Relaxed structures from a DFT study of Zn on Ga's site at the As core of the 90° Shockley partial in GaAs (F-43m)

They can include metastable forms and reference structures, such as a clean host or a free molecule. Learned potentials proposed many of the starting structures, and made any amorphous part.

The defect in the dipole's cell (As288Ga287Zn, charge +1), relaxed in r2SCAN:
576
Lattice="19.6274 -19.6999 0.0151 21.968 19.6999 -0.0305 0 0 16.0337" pbc="T T T"
Ga 22.721 -15.987 0.009
As 15.679 -13.53 0.01
As 22.621 -13.534 0.006
Ga 17.996 -12.708 0.009
As 10.982 -10.252 0.019
As 17.967 -10.247 0.007
Ga 20.285 -9.431 0.005
As 20.321 -6.973 0.005
As 27.204 -6.987 0.001
Ga 22.639 -6.15 0.002
Ga 29.508 -6.187 0.02
Ga 8.599 -6.127 0.015
Ga 15.7 -6.143 0.001
As 36.223 -3.793 -0.011
As 8.508 -3.663 0.017
As 15.823 -3.684 -0.002
As 22.757 -3.691 -0.001
As 29.57 -3.738 0.018
Ga 3.813 -2.871 0.011
Ga 18.185 -2.87 0.002
Ga 25.079 -2.863 -0.005
As 18.521 -0.424 0
Ga 1.111 0.423 0.01
As 35.441 2.829 0.009
As 21.146 2.873 -0.006
As 14.354 3.002 -0.005
Ga 23.484 3.705 -0.007
Ga 37.747 3.71 -0.015
Ga 16.646 3.755 -0.004
As 30.604 6.106 0.024
As 16.712 6.188 0.006
As 23.589 6.162 -0.003
Ga 19.01 6.994 -0.003
Ga 25.922 6.97 0.002
Ga 32.939 6.956 0
As 12.133 9.416 -0.009
As 19.026 9.439 0.003
As 25.952 9.434 -0.003
Ga 14.43 10.216 0.029
Ga 21.325 10.265 -0.006
Ga 28.278 10.255 0.009
As 21.283 12.721 -0.01
As 28.249 12.724 -0.008
Ga 16.686 13.468 -0.01
Ga 23.587 13.541 -0.013
As 23.476 15.999 -0.023
Ga 18.844 16.8 -0.021
As 3.464 -0.416 0.062
Ga 7.896 0.426 0.069
Ga 30.619 3.617 0.108
As 14.4 12.653 0.074
Ga 31.882 -2.972 0.211
Ga 13.898 0.62 0.245
As 32.4 -0.599 0.746
Ga 11.625 0.618 1.33
As 34.715 -0.621 1.719
Ga 12.175 -6.062 1.947
As 12.234 -3.574 1.861
Ga 24.326 0.423 1.93
As 10.966 2.936 1.903
As 16.98 -16.816 2.008
Ga 19.281 -15.982 2.012
As 19.167 -13.531 2.01
As 26.043 -13.499 1.99
Ga 14.47 -12.737 2.014
Ga 21.47 -12.71 2.008
As 14.469 -10.255 2.009
As 21.436 -10.257 2.006
As 28.307 -10.253 1.992
Ga 30.616 -9.497 2.004
Ga 9.817 -9.398 2.028
Ga 16.8 -9.431 2.014
Ga 23.737 -9.431 2.007
As 30.605 -7.074 2.01
As 16.84 -6.962 2.018
As 23.764 -6.982 2.005
As 9.828 -6.903 2.015
Ga 19.176 -6.152 2.011
Ga 26.069 -6.174 2.001
As 5.024 -3.674 2.023
As 19.301 -3.691 2.016
As 26.158 -3.726 1.996
Ga 35.092 -3.033 2.009
Ga 21.64 -2.858 2.001
Ga 28.454 -2.913 2.007
Ga 14.672 -2.822 1.982
As 28.826 -0.497 1.951
As 21.964 -0.411 1.981
Ga 17.485 0.429 2.022
Ga 39.273 0.432 1.968
As 4.237 2.877 1.999
As 17.717 2.879 2.003
As 24.645 2.87 1.985
Ga 34.121 3.587 2.007
Ga 20.028 3.704 2
Ga 27.029 3.658 1.996
Ga 6.488 3.765 1.962
Ga 13.214 3.826 1.976
As 27.096 6.133 1.999
As 34.111 6.087 1.992
As 13.27 6.241 2.005
As 20.132 6.157 2.002
Ga 29.445 6.937 2.038
Ga 8.702 7.019 1.95
Ga 15.578 6.989 2.011
Ga 22.444 6.986 2.001
As 15.582 9.423 2.026
As 22.476 9.445 2
As 29.464 9.428 2.012
Ga 17.874 10.244 2.008
Ga 24.792 10.266 2
As 17.832 12.69 2.006
As 24.763 12.729 1.994
Ga 20.117 13.526 1.995
Ga 27.081 13.561 1.999
As 20.005 15.98 1.983
Ga 22.285 16.815 1.978
As 21.971 19.273 1.978
Ga 32.884 -6.273 2.119
Ga 7.344 -2.808 2.06
As 15.18 -0.402 2.064
Ga 4.637 0.432 2.057
As 31.742 2.757 2.123
As 7.026 -0.351 2.199
As 32.833 -3.846 2.252
Zn 31.036 0.419 2.493
As 11.759 -0.367 3.667
Ga 11.17 -2.767 3.918
As 38.07 -0.427 3.909
Ga 27.655 0.382 3.874
Ga 35.667 0.411 3.852
Ga 9.857 3.814 3.935
As 9.846 6.24 3.948
As 20.437 -16.821 4.015
Ga 22.724 -15.985 4.016
As 15.674 -13.543 4.012
As 22.615 -13.538 4.013
Ga 17.993 -12.717 4.013
Ga 24.905 -12.714 4.008
As 10.983 -10.262 4.026
As 17.969 -10.258 4.012
As 24.863 -10.271 4.009
Ga 27.159 -9.472 4
Ga 13.303 -9.392 4.005
Ga 20.286 -9.439 4.011
As 20.324 -6.982 4.01
As 27.157 -7.042 4.006
As 13.323 -6.9 3.985
Ga 29.466 -6.32 4.013
Ga 22.638 -6.153 4.007
Ga 15.679 -6.114 4.019
Ga 8.672 -6.019 4.026
As 29.451 -3.912 3.996
As 36.234 -3.765 4.029
As 22.755 -3.698 4.003
As 15.774 -3.644 4.03
As 8.693 -3.506 4.028
Ga 3.787 -2.884 4.016
Ga 18.156 -2.852 4.016
Ga 25.072 -2.875 3.995
As 3.453 -0.426 4.016
As 25.341 -0.425 3.971
Ga 1.127 0.427 3.993
Ga 20.865 0.425 4.014
As 28.17 2.812 4.016
As 14.292 2.885 3.964
As 21.157 2.873 4.001
As 35.409 2.859 3.983
As 7.573 2.994 3.988
Ga 16.591 3.697 4.003
Ga 23.497 3.7 3.991
Ga 37.743 3.696 3.974
As 16.686 6.147 4.013
As 23.601 6.163 3.998
Ga 32.94 6.942 4.003
Ga 12.139 7.025 4.006
Ga 18.989 6.966 4.005
Ga 25.935 6.98 3.999
As 12.129 9.449 4.011
As 19.015 9.417 4.007
As 25.973 9.453 4
Ga 14.44 10.203 4.037
Ga 21.314 10.251 4.004
Ga 28.303 10.293 4.008
As 21.274 12.708 3.999
As 28.306 12.78 3.997
Ga 16.687 13.487 4.018
Ga 23.576 13.53 3.995
As 23.458 15.986 3.985
Ga 18.847 16.822 3.979
As 18.506 -0.406 4.064
Ga 14.061 0.421 4.058
Ga 30.604 3.602 4.097
As 30.6 6.096 4.071
As 14.42 12.63 4.076
Ga 31.647 -3 4.269
Ga 8.053 0.61 4.262
As 31.121 -0.613 4.785
Ga 10.32 0.613 5.348
As 28.828 -0.63 5.766
As 34.768 -0.48 5.918
Ga 39.244 0.421 5.919
As 10.945 2.931 5.915
As 16.958 -16.824 6.012
Ga 19.267 -15.993 6.017
As 19.158 -13.538 6.02
As 26.043 -13.499 6.025
Ga 14.503 -12.706 6.016
Ga 21.463 -12.719 6.019
As 21.428 -10.265 6.018
As 28.309 -10.255 6.004
As 14.483 -10.236 6.006
Ga 30.611 -9.476 6.032
Ga 9.818 -9.402 6.029
Ga 16.812 -9.425 6.014
Ga 23.729 -9.441 6.011
As 30.604 -7.051 6.038
As 16.851 -6.963 6.01
As 23.752 -6.994 6.013
As 9.828 -6.908 6.028
Ga 19.184 -6.151 6.012
Ga 26.057 -6.202 6.011
Ga 12.172 -6.062 6.008
As 26.119 -3.76 6.011
As 5.003 -3.701 6.013
As 19.309 -3.694 6.009
As 12.225 -3.569 6.004
Ga 28.418 -3.03 5.986
Ga 21.647 -2.864 6.009
Ga 35.072 -2.941 6.015
Ga 7.314 -2.83 6.013
As 21.972 -0.416 6.014
Ga 4.483 0.435 6.04
Ga 24.3 0.436 5.992
As 4.233 2.887 6.007
As 17.7 2.869 6.011
As 24.627 2.879 6.003
Ga 13.236 3.73 5.974
Ga 20.023 3.692 6.003
Ga 26.995 3.685 5.986
Ga 34.231 3.679 6.031
Ga 6.497 3.766 6.018
As 34.153 6.147 6.007
As 13.259 6.173 5.995
As 20.128 6.15 6.008
As 27.083 6.151 6.01
Ga 8.707 7.012 5.968
Ga 15.56 6.969 6.018
Ga 22.443 6.976 6.002
Ga 29.426 6.967 6.043
As 15.576 9.407 6.038
As 22.474 9.435 6.005
As 29.458 9.447 6.021
Ga 17.872 10.225 6.011
Ga 24.79 10.253 6.003
As 17.84 12.669 6.009
As 24.755 12.715 5.998
Ga 20.118 13.53 6.001
Ga 27.071 13.54 5.996
As 20.006 15.988 5.986
Ga 22.288 16.824 5.987
As 21.977 19.284 5.96
Ga 32.901 -6.287 6.094
Ga 14.637 -2.792 6.056
As 6.778 -0.41 6.097
Ga 17.332 0.428 6.067
As 31.911 2.812 6.145
As 32.863 -3.86 6.171
As 14.932 -0.34 6.194
Ga 32.524 0.413 6.466
As 10.189 -0.396 7.672
Ga 10.826 -2.793 7.918
As 25.497 -0.421 7.938
Ga 27.9 0.406 7.888
Ga 35.926 0.386 7.871
Ga 9.871 3.782 7.932
As 20.433 -16.822 8.022
Ga 22.721 -15.987 8.026
As 15.677 -13.533 8.025
As 22.622 -13.534 8.023
Ga 17.996 -12.709 8.027
Ga 24.903 -12.673 8.017
As 10.98 -10.258 8.037
As 17.967 -10.248 8.024
As 24.878 -10.233 8.017
Ga 13.311 -9.422 8.014
Ga 20.285 -9.431 8.022
Ga 27.182 -9.432 8.008
As 20.321 -6.973 8.022
As 27.202 -6.987 8.017
As 13.351 -6.945 7.992
Ga 22.639 -6.15 8.019
Ga 29.508 -6.196 8.036
Ga 8.599 -6.127 8.032
Ga 15.7 -6.144 8.018
As 36.227 -3.794 8.002
As 8.508 -3.663 8.034
As 15.823 -3.685 8.015
As 22.758 -3.691 8.018
As 29.563 -3.742 8.029
Ga 3.813 -2.871 8.027
Ga 18.185 -2.871 8.019
Ga 25.081 -2.862 8.009
As 18.521 -0.425 8.018
As 38.229 -0.438 7.96
Ga 1.112 0.423 8.024
Ga 20.85 0.426 8.001
As 28.189 2.849 7.979
As 35.446 2.823 8.016
As 7.625 2.892 8.001
As 21.147 2.873 8.011
As 14.355 3.002 8.012
Ga 23.484 3.706 8.006
Ga 37.753 3.708 8.002
Ga 16.646 3.756 8.013
As 30.602 6.1 8.044
As 9.84 6.211 7.967
As 16.712 6.188 8.021
As 23.588 6.162 8.012
Ga 32.939 6.949 8.012
Ga 12.14 6.987 7.997
Ga 19.01 6.993 8.013
Ga 25.921 6.969 8.015
As 12.134 9.414 8.006
As 19.026 9.439 8.018
As 25.952 9.433 8.014
Ga 14.433 10.208 8.044
Ga 21.325 10.264 8.009
Ga 28.277 10.255 8.026
As 21.283 12.72 8.005
As 28.249 12.724 8.01
Ga 16.688 13.466 8.007
Ga 23.587 13.541 8.003
As 23.476 15.999 7.992
Ga 18.848 16.798 7.995
As 3.464 -0.416 8.077
Ga 7.896 0.425 8.084
Ga 30.595 3.61 8.091
As 14.405 12.644 8.086
Ga 31.877 -3.016 8.232
Ga 13.898 0.62 8.262
As 32.44 -0.629 8.755
Ga 11.625 0.618 9.346
As 34.735 -0.62 9.759
As 12.233 -3.575 9.878
Ga 24.327 0.425 9.947
As 10.966 2.936 9.919
As 16.984 -16.816 10.024
Ga 19.285 -15.981 10.029
As 19.168 -13.53 10.027
As 26.043 -13.5 10.007
Ga 14.467 -12.749 10.031
Ga 21.471 -12.708 10.025
As 14.464 -10.264 10.025
As 21.438 -10.255 10.023
As 28.307 -10.255 10.009
Ga 30.617 -9.503 10.02
Ga 9.817 -9.401 10.045
Ga 16.797 -9.436 10.03
Ga 23.739 -9.428 10.024
As 30.606 -7.079 10.026
As 16.838 -6.966 10.035
As 23.768 -6.978 10.022
As 9.828 -6.905 10.032
Ga 19.175 -6.153 10.028
Ga 26.074 -6.171 10.018
Ga 12.174 -6.064 9.963
As 5.024 -3.674 10.04
As 19.301 -3.692 10.034
As 26.165 -3.716 10.014
Ga 35.107 -3.04 10.027
Ga 21.64 -2.859 10.019
Ga 28.472 -2.932 10.031
Ga 14.671 -2.822 9.999
As 28.788 -0.476 9.965
As 21.965 -0.41 10
Ga 17.484 0.429 10.039
Ga 39.28 0.432 9.98
As 4.236 2.876 10.015
As 17.717 2.879 10.019
As 24.641 2.872 10.002
Ga 34.153 3.564 10.023
Ga 20.029 3.704 10.017
Ga 27.021 3.662 10.012
Ga 6.488 3.765 9.979
Ga 13.214 3.825 9.993
As 27.092 6.134 10.016
As 34.1 6.068 10.01
As 13.27 6.241 10.021
As 20.132 6.158 10.018
Ga 8.702 7.017 9.967
Ga 15.579 6.987 10.028
Ga 22.443 6.987 10.017
As 15.583 9.42 10.043
As 22.475 9.445 10.016
As 29.463 9.426 10.029
Ga 17.875 10.242 10.024
Ga 24.792 10.265 10.016
As 17.834 12.688 10.023
As 24.763 12.729 10.011
Ga 20.119 13.524 10.012
Ga 27.08 13.562 10.016
As 20.008 15.978 9.999
Ga 22.288 16.814 9.994
As 21.975 19.273 9.993
Ga 32.892 -6.299 10.133
Ga 7.343 -2.808 10.076
As 15.179 -0.403 10.081
Ga 4.637 0.432 10.073
Ga 29.441 6.935 10.055
As 7.027 -0.351 10.215
As 31.707 2.767 10.152
As 32.853 -3.872 10.259
Ga 31.035 0.389 10.479
As 11.757 -0.367 11.683
Ga 11.169 -2.766 11.934
As 38.089 -0.429 11.925
Ga 27.651 0.398 11.927
Ga 35.701 0.413 11.891
As 20.439 -16.821 12.032
Ga 22.725 -15.984 12.033
As 15.675 -13.543 12.031
As 22.616 -13.538 12.03
Ga 17.995 -12.717 12.03
Ga 24.905 -12.714 12.025
As 10.981 -10.268 12.042
As 17.969 -10.257 12.029
As 24.864 -10.271 12.025
Ga 27.16 -9.473 12.017
Ga 13.302 -9.395 12.022
Ga 20.287 -9.438 12.028
As 20.326 -6.981 12.027
As 27.158 -7.042 12.023
As 13.322 -6.903 12.001
Ga 29.468 -6.33 12.03
Ga 22.64 -6.152 12.024
Ga 15.678 -6.115 12.036
Ga 8.671 -6.019 12.042
As 29.458 -3.918 12.021
As 36.24 -3.769 12.05
As 22.757 -3.697 12.02
As 15.772 -3.645 12.046
As 8.693 -3.506 12.044
Ga 3.788 -2.884 12.033
Ga 18.155 -2.852 12.033
Ga 25.076 -2.875 12.017
As 3.455 -0.426 12.032
As 25.343 -0.422 11.989
Ga 1.129 0.427 12.009
Ga 20.862 0.426 12.03
As 28.155 2.823 12.042
As 14.292 2.885 11.981
As 21.156 2.874 12.018
As 35.419 2.855 12.01
As 7.573 2.994 12.004
Ga 16.592 3.697 12.02
Ga 23.496 3.702 12.011
Ga 37.752 3.698 11.992
Ga 9.857 3.813 11.951
As 16.686 6.147 12.031
As 9.846 6.239 11.965
As 23.6 6.164 12.016
Ga 32.94 6.935 12.025
Ga 12.139 7.024 12.023
Ga 18.989 6.966 12.022
Ga 25.934 6.98 12.019
As 12.13 9.447 12.028
As 19.015 9.417 12.024
As 25.972 9.453 12.017
Ga 21.314 10.251 12.021
Ga 28.302 10.293 12.024
As 21.274 12.707 12.017
As 28.305 12.78 12.013
Ga 16.691 13.482 12.035
Ga 23.576 13.529 12.012
As 23.458 15.986 12.002
Ga 18.853 16.818 11.996
As 18.504 -0.406 12.08
Ga 14.06 0.421 12.074
As 30.597 6.092 12.088
Ga 14.442 10.197 12.056
As 14.424 12.623 12.096
Ga 30.581 3.601 12.157
Ga 31.668 -3.042 12.265
Ga 8.052 0.61 12.279
As 31.154 -0.639 12.795
Ga 10.32 0.612 13.366
As 28.85 -0.621 13.791
As 34.785 -0.481 13.933
Ga 39.253 0.423 13.941
As 10.945 2.931 13.932
As 16.96 -16.823 14.031
Ga 19.268 -15.992 14.035
As 19.159 -13.537 14.037
As 26.043 -13.499 14.041
Ga 14.503 -12.706 14.035
Ga 21.464 -12.718 14.036
As 21.43 -10.263 14.035
As 28.309 -10.255 14.021
As 14.483 -10.236 14.023
Ga 30.611 -9.477 14.049
Ga 9.818 -9.402 14.045
Ga 16.812 -9.425 14.031
Ga 23.731 -9.439 14.028
As 16.851 -6.963 14.027
As 23.754 -6.991 14.03
As 9.828 -6.908 14.043
Ga 19.184 -6.151 14.029
Ga 26.06 -6.199 14.03
Ga 12.172 -6.063 14.024
As 26.127 -3.755 14.03
As 5.002 -3.7 14.03
As 19.308 -3.694 14.025
As 12.225 -3.569 14.02
Ga 28.431 -3.026 14.012
Ga 21.647 -2.864 14.025
Ga 35.075 -2.942 14.033
Ga 7.314 -2.831 14.03
As 21.969 -0.416 14.028
Ga 24.296 0.437 14.012
As 4.232 2.887 14.024
As 17.7 2.87 14.028
As 24.625 2.88 14.024
Ga 13.237 3.73 13.991
Ga 20.022 3.693 14.02
Ga 26.992 3.685 14.029
Ga 6.497 3.766 14.035
As 34.153 6.146 14.027
As 13.259 6.173 14.012
As 20.128 6.15 14.026
As 27.083 6.151 14.03
Ga 8.707 7.011 13.985
Ga 15.559 6.969 14.037
Ga 22.443 6.976 14.021
As 22.473 9.435 14.023
As 29.457 9.448 14.036
Ga 17.872 10.224 14.029
Ga 24.79 10.253 14.021
As 17.84 12.668 14.028
As 24.755 12.715 14.015
Ga 20.118 13.53 14.019
Ga 27.071 13.54 14.012
As 20.007 15.988 14.006
Ga 22.289 16.823 14.005
As 21.983 19.284 13.977
As 30.604 -7.052 14.057
Ga 32.9 -6.286 14.109
Ga 14.636 -2.792 14.073
As 6.778 -0.41 14.115
Ga 4.483 0.435 14.057
Ga 17.331 0.428 14.083
Ga 34.23 3.679 14.055
Ga 29.426 6.968 14.065
As 15.576 9.408 14.059
As 32.865 -3.859 14.193
As 14.931 -0.34 14.211
As 31.911 2.808 14.171
Ga 32.555 0.415 14.504
As 10.19 -0.396 15.69
Ga 10.826 -2.794 15.935
As 25.493 -0.423 15.949
Ga 35.931 0.392 15.893
Ga 9.872 3.782 15.95
As 20.432 -16.822 16.04
Ga 24.903 -12.673 16.034
As 24.878 -10.233 16.034
Ga 13.312 -9.418 16.031
Ga 27.183 -9.43 16.025
As 13.352 -6.942 16.008
As 38.232 -0.436 15.976
Ga 20.849 0.426 16.017
Ga 27.899 0.398 15.957
As 28.204 2.843 16.004
As 7.625 2.892 16.018
As 9.84 6.211 15.984
Ga 12.14 6.988 16.014
